Relaxed surfaces of LiYGa4 (P-6m2)

Miller indices refer to the conventional cell with roughly a = 4.3 Å, c = 6.7 Å. A slab's termination, or an adsorbate's site, needn't be the most stable one. Unless it was free, the lattice is the bulk crystal's, which may come from another functional.

A (10-12) slab (20 Ga, 5 Li and 5 Y atoms), relaxed in r2SCAN+rVV10 with the first 8 atoms held:
30
Lattice="4.2828 0 0 0 10.1118 0 0 0 26.6593" pbc="T T F"
Ga 2.141 6.866 11.448
Ga 2.141 4.648 12.691
Ga 0 0.157 13.301
Li 2.141 1.949 13.416
Y 0 7.005 13.416
Ga 2.141 8.957 13.705
Ga 0 4.145 13.968
Ga 0 1.927 15.212
Ga 2.141 0.489 7.915
Y 0 2.444 8.371
Li 2.141 7.427 8.41
Ga 2.141 4.441 8.529
Ga 0 5.612 8.524
Ga 0 9.615 8.829
Ga 0 7.504 10.224
Ga 2.141 2.894 10.709
Y 2.141 9.733 10.919
Li 0 4.618 11.026
Ga 0 1.599 11.192
Ga 2.141 7.567 15.847
Y 2.141 4.336 15.897
Li 0 9.398 15.874
Ga 0 6.34 16.417
Ga 2.141 1.466 16.486
Ga 2.141 9.389 17.846
Ga 0 4.473 18.113
Y 0 1.434 18.451
Li 2.141 6.481 18.594
Ga 0 8.298 18.582
Ga 2.141 3.37 18.879

A (10-11) slab (40 Ga, 10 Li and 10 Y atoms), relaxed in r2SCAN+rVV10 with the first 30 atoms held:
60
Lattice="8.0971 0 0 -2.2653 8.2606 0 0 0 31.6196" pbc="T T F"
Ga 3.089 0.847 12.189
Ga 1.956 4.977 12.189
Y 0.651 2.399 12.546
Y -0.482 6.529 12.546
Ga 5.804 3.812 12.62
Ga 4.671 7.942 12.62
Ga 6.309 1.73 13.991
Ga 5.177 5.861 13.991
Li 3.567 3.198 14.178
Li 2.434 7.329 14.178
Ga 2.462 0.675 14.647
Ga 1.329 4.805 14.647
Ga 0.824 2.446 15.453
Ga -0.309 6.577 15.453
Y 6.482 3.998 15.81
Y 5.35 8.128 15.81
Ga 4.671 1.281 15.884
Ga 3.539 5.411 15.884
Ga 4.044 3.329 17.255
Ga 2.912 7.46 17.255
Li 2.434 0.667 17.442
Li 1.301 4.798 17.442
Ga 0.196 2.274 17.911
Ga -0.936 6.405 17.911
Ga 6.655 4.046 18.716
Ga 5.523 8.176 18.716
Y 5.35 1.467 19.074
Ga 2.406 2.88 19.148
Y 4.217 5.597 19.074
Ga 1.273 7.011 19.148
Li 5.67 8.214 7.894
Ga 5.957 1.643 8.519
Ga 4.829 5.756 8.515
Ga 3.052 7.496 8.656
Ga 4.266 3.394 8.832
Ga 0.204 2.277 9.22
Ga -0.934 6.405 9.231
Y 2.955 0.817 9.323
Y 1.807 4.929 9.313
Ga -0.786 4.223 10.583
Ga 0.408 0.114 10.67
Li 5.806 1.601 11.144
Li 4.683 5.715 11.141
Ga 2.47 7.336 11.304
Ga 3.573 3.202 11.354
Ga 2.861 0.78 20.446
Ga 1.725 4.919 20.441
Li 0.149 2.244 20.541
Li -0.989 6.408 20.541
Ga 5.894 3.844 21.164
Ga 4.789 7.977 21.289
Y 2.943 3.031 22.247
Y 1.82 7.158 22.281
Ga 1.383 0.377 22.445
Ga 5.491 1.527 22.363
Ga 0.191 4.491 22.393
Ga 4.372 5.624 22.375
Ga -0.173 2.125 23.232
Ga -1.324 6.338 23.23
Li 5.994 3.862 23.902

A (0001) slab (8 Ga, 2 Li and 2 Y atoms), relaxed in r2SCAN+rVV10 with the first 5 atoms held:
12
Lattice="4.2828 0 0 -2.1414 3.709 0 0 0 27.7415" pbc="T T F"
Ga 2.141 1.236 12.624
Ga 0 2.473 13.22
Li 0 0 14.522
Ga 0 2.473 15.824
Ga 2.141 1.236 16.419
Li 0 0 7.679
Ga 0 2.473 8.973
Ga 2.141 1.236 9.244
Y 0 0 11.088
Y 0 0 17.978
Ga 2.141 1.236 19.654
Ga 0 2.473 19.784

A (21-31) slab (32 Ga, 8 Li and 8 Y atoms), relaxed in r2SCAN+rVV10 with the first 18 atoms held:
48
Lattice="8.0971 0 0 2.4339 9.8145 0 0 0 26.2101" pbc="T T F"
Ga 5.804 5.218 11.115
Y 6.482 8.413 11.084
Ga 7.442 3.36 11.692
Li 6.964 0.281 11.771
Ga 9.426 7.308 11.968
Ga 1.956 4.867 12.307
Y 1.783 1.963 12.458
Ga 3.539 8.583 12.489
Li 4.699 3.646 13.144
Ga 5.177 6.725 13.066
Ga 4.727 0.859 13.342
Ga 7.788 8.232 13.681
Y 7.615 5.329 13.831
Ga 6.937 2.134 13.862
Ga 0.478 0.276 14.439
Li 2.434 7.011 14.518
Ga 2.462 4.224 14.716
Ga 3.089 1.782 15.054
Li 2.399 9.676 7.879
Ga 3.568 4.646 8.068
Ga 2.67 6.96 8.151
Ga 4.769 8.386 8.314
Y 2.94 1.719 8.478
Li 5.922 3.406 8.802
Ga 6.182 6.339 8.777
Ga 5.851 0.668 9.184
Ga 8.773 7.981 9.3
Ga 8.192 2.01 9.602
Y 8.821 5.057 9.679
Ga 3.94 9.771 10.306
Ga 3.56 3.941 10.582
Li 3.667 6.703 10.59
Ga 4.336 1.545 10.979
Ga 4.72 5.528 15.213
Y 5.329 8.645 15.412
Li 5.863 0.477 15.662
Ga 6.137 3.51 15.781
Ga 8.266 7.518 16.088
Y 0.548 2.189 16.656
Ga 9.161 5.171 16.66
Ga 2.431 8.85 16.65
Ga 3.558 6.664 17.264
Ga 3.804 1.173 17.42
Li 3.5 3.922 17.418
Y 6.467 5.631 17.76
Ga 6.872 8.613 18.042
Ga 5.828 2.673 18.191
Ga 6.51 0.238 18.257

A (10-13) slab (24 Ga, 6 Li and 6 Y atoms), relaxed in r2SCAN+rVV10 with the first 15 atoms held:
36
Lattice="4.2828 0 0 2.1414 13.0779 0 0 0 26.8697" pbc="T T F"
Ga 2.141 1.875 11.281
Ga 4.283 0.51 11.424
Ga 4.283 6.399 11.548
Li 4.283 3.611 11.739
Ga 2.141 5.66 12.704
Y 2.141 8.572 12.714
Ga 2.141 11.797 13.23
Ga 4.283 10.432 13.373
Ga 2.141 3.243 13.497
Li 2.141 0.455 13.688
Ga 4.283 2.504 14.653
Y 4.283 5.416 14.663
Ga 4.283 8.641 15.179
Ga 2.141 7.276 15.322
Ga 4.283 0.087 15.446
Li 4.283 9.951 7.955
Ga 4.283 13.064 8.044
Ga 2.141 11.864 8.637
Y 4.283 1.816 8.837
Ga 2.141 3.776 9.348
Ga 4.283 4.955 9.428
Li 2.141 6.767 9.615
Ga 2.141 9.584 9.634
Ga 4.283 8.69 10.546
Y 4.283 11.687 10.811
Li 2.141 10.43 15.576
Y 2.141 2.357 16.609
Ga 4.283 12.451 16.613
Ga 2.141 5.528 17.125
Ga 4.283 4.265 17.524
Ga 4.283 9.987 17.482
Li 4.283 7.142 17.789
Ga 2.141 8.787 18.034
Y 2.141 12.016 18.531
Ga 4.283 1.981 18.716
Ga 2.141 0.75 19.22

A (21-31) slab (32 Ga, 8 Li and 8 Y atoms), relaxed in r2SCAN+rVV10 with the first 18 atoms held:
48
Lattice="8.0971 0 0 2.4339 9.8145 0 0 0 26.0911" pbc="T T F"
Ga 5.177 6.725 11.495
Li 4.699 3.646 11.573
Ga 4.727 0.859 11.771
Ga 7.788 8.232 12.11
Ga 6.937 2.134 12.291
Y 7.615 5.329 12.26
Ga 0.478 0.276 12.868
Li 2.434 7.011 12.947
Ga 2.462 4.224 13.144
Ga 3.089 1.782 13.483
Y 5.35 8.694 13.634
Ga 4.671 5.499 13.665
Ga 6.309 3.641 14.242
Li 5.832 0.562 14.32
Ga 8.293 7.589 14.518
Ga 8.921 5.147 14.857
Y 0.651 2.244 15.007
Ga 2.406 8.864 15.038
Ga 6.212 0.489 7.846
Ga 9.373 7.929 7.848
Ga 8.153 2.028 8.048
Y 8.731 5.059 8.288
Ga 3.389 9.513 8.567
Li 3.611 6.729 8.74
Ga 3.681 4.054 8.991
Ga 4.531 1.705 9.282
Ga 5.93 5.414 9.372
Y 6.56 8.471 9.451
Ga 7.208 3.293 10.073
Li 7.011 0.232 10.437
Ga 9.408 7.298 10.39
Y 1.807 1.916 10.69
Ga 2.06 4.88 10.779
Ga 3.61 8.594 10.958
Li 3.589 3.851 15.45
Ga 3.937 6.901 15.572
Ga 3.535 1.048 15.865
Ga 5.821 2.374 16.406
Ga 6.76 8.448 16.383
Y 6.369 5.517 16.47
Ga 7.348 0.496 17.207
Ga 1.519 4.492 17.211
Li 9.288 7.379 17.255
Y 4.195 8.923 17.565
Ga 2.005 2.064 17.767
Ga 4.167 3.577 18.03
Ga 3.503 6.006 17.96
Li 4.79 0.804 18.31

A (11-21) slab (48 Ga, 12 Li and 12 Y atoms), relaxed in r2SCAN+rVV10 with the first 26 atoms held:
72
Lattice="8.0971 0 0 1.3012 13.188 0 0 0 27.5666" pbc="T T F"
Y 1.783 0.919 11.739
Y 6.482 7.513 11.739
Ga 1.956 3.79 12.197
Ga 6.655 10.384 12.197
Ga 1.329 6.248 12.374
Ga 6.028 12.842 12.374
Li 4.699 2.422 12.761
Li 1.301 9.016 12.761
Ga 6.937 0.793 13.148
Ga 3.539 7.387 13.148
Ga 5.177 5.449 13.326
Ga 1.779 12.043 13.326
Y 7.615 3.924 13.783
Y 4.217 10.518 13.783
Ga 3.089 0.201 14.241
Ga 7.788 6.795 14.241
Ga 2.462 2.659 14.418
Ga 7.161 9.253 14.418
Li 2.434 5.427 14.806
Li 7.133 12.021 14.806
Ga 4.671 3.798 15.193
Ga 1.273 10.392 15.193
Ga 6.309 1.86 15.37
Ga 2.912 8.454 15.37
Y 0.651 0.335 15.828
Y 5.35 6.929 15.828
Y 2.956 1.594 7.885
Ga 5.752 0.462 8.1
Ga 3.639 4.505 8.064
Li 5.997 3.171 8.354
Ga 8.464 11.626 8.433
Ga 2.68 6.731 8.543
Li 2.437 9.554 8.676
Ga 8.173 1.486 8.91
Ga 6.228 5.955 9.033
Ga 4.794 8.042 9.009
Ga 2.793 12.481 8.993
Y 5.452 11.183 9.624
Y 0.756 4.496 9.658
Ga 8.787 7.409 9.89
Ga 4.451 0.886 10.252
Ga 3.583 3.266 10.348
Ga 8.278 9.856 10.307
Li 8.282 12.728 10.845
Li 3.684 5.953 10.882
Ga 5.881 4.404 11.1
Ga 2.463 11.036 11.095
Ga 7.412 2.406 11.215
Ga 4.015 9.038 11.23
Ga 0.873 3.214 16.349
Ga 5.529 9.818 16.325
Ga 8.238 5.64 16.457
Ga 4.804 12.222 16.469
Li 8.263 8.443 16.637
Li 3.57 1.703 16.673
Ga 5.801 0.212 17.199
Ga 2.376 6.829 17.276
Ga 8.559 11.337 17.332
Ga 4.075 5.003 17.722
Y 6.413 3.242 17.901
Y 2.969 9.927 17.924
Ga 6.698 6.208 18.494
Ga 6.182 8.692 18.513
Ga 1.096 2.036 18.634
Ga 3.49 12.854 18.574
Li 1.311 4.836 18.911
Ga 3.445 2.94 19.022
Ga 0.758 7.65 19.148
Li 5.877 11.406 19.07
Ga 4.827 0.937 19.48
Ga 8.2 10.039 19.521
Y 8.864 12.951 19.68

A (10-11) slab (20 Ga, 5 Li and 5 Y atoms), relaxed in r2SCAN+rVV10 with the first 15 atoms held:
30
Lattice="4.2828 0 0 2.1414 7.8088 0 0 0 31.4329" pbc="T T F"
Ga 4.283 3.203 12.189
Y 2.141 1.262 12.546
Ga 2.141 6.606 12.62
Ga 4.283 6.542 13.991
Li 2.141 4.285 14.178
Ga 4.283 2.552 14.647
Ga 2.141 1.441 15.453
Y 2.141 7.309 15.81
Ga 4.283 4.844 15.884
Ga 2.141 4.781 17.255
Li 4.283 2.524 17.442
Ga 2.141 0.791 17.911
Ga 2.141 7.488 18.716
Ga 2.141 3.082 19.148
Y 4.283 5.547 19.074
Li 2.141 7.601 7.906
Ga 4.283 6.121 8.536
Ga 2.141 4.907 8.691
Ga 2.142 0.792 9.236
Y 4.282 3.049 9.32
Ga 4.283 0.417 10.657
Li 4.283 6.013 11.151
Ga 2.141 4.31 11.324
Li 2.14 0.727 20.536
Ga 4.282 2.935 20.462
Ga 2.135 6.718 21.219
Y 2.14 3.631 22.302
Ga 4.279 5.698 22.303
Ga 4.284 1.374 22.442
Ga 2.144 0.304 23.197

A (21-32) slab (32 Ga, 8 Li and 8 Y atoms), relaxed in r2SCAN+rVV10 with the first 21 atoms held:
48
Lattice="8.0971 0 0 -3.5665 10.3861 0 0 0 25.0436" pbc="T T F"
Ga 3.37 0.296 10.56
Y -0.651 3.816 10.619
Li -2.434 9.009 10.619
Ga 5.008 2.23 10.768
Ga 2.92 7.556 10.904
Ga 1.16 1.26 11.544
Li 4.531 5.088 11.917
Ga -1.329 6.761 11.858
Y 2.747 10.281 11.917
Ga 0.309 8.695 12.066
Ga 1.788 3.635 12.202
Ga 4.558 7.725 12.842
Li 3.398 1.167 13.215
Ga 5.636 2.84 13.156
Y 1.615 6.36 13.215
Ga -0.824 4.774 13.364
Ga -2.912 10.1 13.5
Ga 3.426 3.804 14.14
Y 0.482 2.439 14.513
Li -1.301 7.632 14.513
Ga 0.936 9.305 14.454
Ga -1.005 3.183 7.643
Li 3.355 6.408 8.024
Y 5.057 1.118 8.122
Ga 0.445 5.219 8.147
Ga -2.595 8.255 8.174
Ga 2.202 0.054 8.253
Ga 3.189 9.121 8.822
Li 2.031 2.745 8.852
Ga 4.549 4.076 9.085
Ga -1.943 6.052 9.23
Y 0.381 7.906 9.239
Ga -0.237 1.034 9.332
Ga 2.152 5.188 10.16
Ga 4.3 6.084 14.681
Ga 6.106 0.877 14.796
Ga 2.128 0.013 15.61
Ga -0.174 5.283 15.864
Y 3.942 8.749 15.852
Li 5.745 3.452 16.159
Ga 1.202 7.466 16.201
Ga 3.04 2.273 16.293
Ga 5.62 6.154 16.888
Y 2.767 5.081 16.958
Ga -1.137 8.291 17.019
Ga 7.473 1.035 17.078
Li 1.03 10.326 17.105
Ga 0.642 3.18 17.402

A (20-23) slab (32 Ga, 8 Li and 8 Y atoms), relaxed in r2SCAN+rVV10 with the first 18 atoms held:
48
Lattice="4.2828 0 0 2.1414 17.6832 0 0 0 27.0638" pbc="T T F"
Li 4.283 5.341 11.974
Ga 2.141 3.551 12.116
Ga 2.141 7.593 12.207
Ga 2.141 15.583 12.313
Y 2.141 0.337 12.695
Ga 4.283 2.31 12.702
Li 2.141 13.015 13.415
Ga 4.283 11.226 13.557
Ga 4.283 15.268 13.648
Ga 2.141 5.575 13.754
Y 4.283 8.011 14.136
Ga 2.141 9.985 14.143
Li 2.141 3.007 14.857
Ga 4.283 1.217 14.998
Ga 4.283 5.26 15.09
Ga 4.283 13.249 15.195
Y 2.141 15.686 15.577
Ga 4.283 17.659 15.585
Li 2.141 17.533 7.819
Ga 2.141 10.767 8.176
Ga 4.283 15.964 8.186
Ga 2.141 14.774 8.266
Y 4.283 12.765 8.37
Li 2.141 7.671 9.13
Ga 4.283 9.897 9.193
Ga 2.141 0.571 9.365
Ga 4.283 5.868 9.453
Ga 2.141 4.675 9.619
Y 4.283 2.724 9.872
Ga 2.141 13.55 10.624
Li 4.283 15.286 10.733
Ga 2.141 17.524 10.65
Ga 4.283 8.007 10.876
Y 2.141 10.337 11.261
Ga 4.283 12.341 11.271
Li 4.283 10.699 16.135
Ga 2.141 8.81 16.468
Ga 2.141 12.93 16.503
Ga 4.283 3.309 16.797
Y 2.141 5.629 16.97
Ga 4.283 7.643 17.377
Ga 2.141 2.272 17.63
Ga 4.283 16.272 17.74
Li 4.283 0.534 17.892
Ga 2.141 10.987 18.128
Y 4.283 13.206 18.457
Ga 2.141 15.207 18.629
Ga 4.283 9.835 18.7

A (31-41) slab (44 Ga, 11 Li and 11 Y atoms), relaxed in r2SCAN+rVV10 with the first 25 atoms held:
66
Lattice="8.0971 0 0 0.1686 13.251 0 0 0 27.111" pbc="T T F"
Ga 3.539 9.039 11.573
Li 6.964 0.707 11.719
Ga 1.956 5.323 11.778
Y 1.783 2.451 12.228
Ga 7.161 11.206 12.205
Ga 5.177 7.25 12.339
Ga 1.273 12.528 12.59
Li 4.699 4.196 12.737
Ga 7.788 8.813 12.795
Ga 4.727 1.444 13.222
Y 7.615 5.941 13.245
Ga 2.912 10.74 13.357
Ga 6.937 2.766 13.608
Li 2.434 7.685 13.754
Ga 5.523 12.302 13.812
Ga 2.462 4.933 14.24
Y 5.35 9.43 14.263
Ga 0.478 0.978 14.374
Ga 4.671 6.256 14.625
Ga 3.089 2.54 14.83
Li 0.169 11.175 14.772
Ga 0.196 8.423 15.257
Y 3.084 12.919 15.28
Ga 6.309 4.467 15.392
Ga 2.406 9.745 15.643
Li 0.185 13.106 7.955
Ga 0.236 10.389 8.316
Ga 1.388 8.244 8.663
Ga 2.355 11.585 8.729
Li 5.734 3.426 8.901
Ga 4.039 9.819 9.131
Ga 5.944 0.727 9.346
Y 0.64 5.318 9.271
Ga 8.093 2.188 9.399
Li 3.685 6.983 9.436
Ga 6.407 11.495 9.417
Ga 1.67 0.406 10.119
Ga 3.542 4.323 10.106
Y 6.582 8.676 10.155
Ga 5.911 5.689 10.409
Ga 4.062 1.859 10.521
Li 1.302 10.362 10.967
Ga 1.305 7.686 11.195
Y 4.169 12.214 11.172
Ga 7.348 3.731 11.298
Li 5.809 1.395 15.739
Ga 0.809 6.025 15.874
Ga 6.03 11.886 16.349
Ga 3.955 7.877 16.394
Y 0.598 3.109 16.518
Li 3.582 4.821 16.59
Ga 0.208 13.175 16.611
Ga 6.812 9.5 17.046
Ga 3.535 2.11 17.27
Y 6.379 6.566 17.424
Ga 1.574 11.238 17.547
Ga 5.808 3.444 17.695
Li 1.23 8.424 17.95
Ga 4.629 13.128 18.138
Y 4.211 10.156 18.184
Ga 1.534 5.655 18.282
Ga 6.803 1.192 18.426
Ga 3.559 7.221 18.84
Y 1.732 0.45 19.048
Ga 2.166 3.371 19.157
Ga 4.242 4.812 19.186

A (11-20) slab (20 Ga, 5 Li and 5 Y atoms), relaxed in r2SCAN+rVV10:
30
Lattice="6.8717 0 0 0 7.418 0 0 0 23.8656" pbc="T T F"
Li 0 0.148 7.376
Ga 2.005 2.415 7.403
Ga 4.866 2.415 7.403
Ga 1.275 4.86 7.6
Ga 5.597 4.86 7.6
Y 3.436 7.332 7.868
Ga 1.358 1.33 9.709
Ga 5.513 1.33 9.709
Y 3.436 3.879 9.74
Li 0 3.634 9.846
Ga 1.431 6.208 9.771
Ga 5.441 6.208 9.771
Li 0 0.141 11.933
Ga 1.971 2.424 11.933
Ga 4.901 2.424 11.933
Ga 1.349 4.884 11.933
Ga 5.522 4.884 11.933
Y 3.436 7.274 11.933
Li 0 3.634 14.02
Y 3.436 3.879 14.126
Ga 1.431 6.208 14.095
Ga 5.441 6.208 14.095
Ga 1.358 1.33 14.157
Ga 5.513 1.33 14.157
Y 3.436 7.332 15.997
Ga 1.275 4.86 16.266
Ga 5.597 4.86 16.266
Li 0 0.148 16.489
Ga 2.005 2.415 16.462
Ga 4.866 2.415 16.462
